Computed properties of Hf6HgBi2 (P-62m)

Hf6HgBi2 was modelled from Zr6ZnBi2 (P-62m; itself a constructed crystal) by replacing Zr by Hf, then replacing Zn by Hg.

How was it computed?
Our DFT code relaxed the cell in r2SCAN, with our DFT code's soft PAW datasets, plane waves to 500 eV, Gaussian smearing of 0.1 eV. A copy was also relaxed with the hybrid HSE06 (our DFT code) and PBEsol (our DFT code).

Computing times, on virtual CPUs of a shared AMD EPYC server
Method | k-points | One run
r2SCAN (our DFT code) | 5×5×8 | 98 s on 1 CPU
r2SCAN (VASP) | 5×5×8 | not given
PBEsol (our DFT code) | 5×5×8 | 59 s on 1 CPU
TM (VASP) | 5×5×8 | not given
r2SCAN+rVV10 (our DFT code) | 5×5×8 | 51 s on 1 CPU
HSEsol (our DFT code) | 5×5×8 | 1.7 min on 8 CPUs
HSE06 (our DFT code) | 5×5×8 | 88 s on 8 CPUs
One run is the wall time to compute the 9-atom cell from scratch, at fixed geometry with those k-points, plus any analysis of its bands, orbitals and charges, which differs between methods.

HSE06 tends to make a metal's bands too wide and its moments too large, so a GGA is often nearer to measurement. The density of states is a broadened average over interpolated bands, and can be 20% or more from the value at the Fermi level itself.

What does the calculation predict?
Property | r2SCAN | HSE06 | PBEsol
Formation energy (eV/atom) | −0.134 | −0.168 | −0.148
Volume per atom (Å³) | 22.61 | 22.67 | 22.10
Bulk modulus (GPa) | n/a | n/a | 119
Density of states at E_F (states/eV per atom) | 0.51 | 0.42 | 0.53

It has no band gap in r2SCAN, and the states at the Fermi level are mainly Hf d. It has none in HSEsol or HSE06 either.

What is known of its stability?
At 0 K, PBEsol finds no imaginary vibration at the zone centre.

Where are the atoms?
The crystal is hexagonal (P-62m). Its primitive cell in JSON:
{"lattice_angstrom": [[7.7634, 0.0, 0.0], [-3.8817, 6.7233, 0.0], [0.0, 0.0, 3.8989]], "species": ["Hg", "Hf", "Hf", "Hf", "Hf", "Hf", "Hf", "Bi", "Bi"], "fractional": [[0.0, 0.0, 0.0], [0.4007, 0.0, 0.0], [0.5993, 0.5993, 0.0], [0.0, 0.4007, 0.0], [0.749, 0.0, 0.5], [0.251, 0.251, 0.5], [0.0, 0.749, 0.5], [0.3333, 0.6667, 0.5], [0.6667, 0.3333, 0.5]]}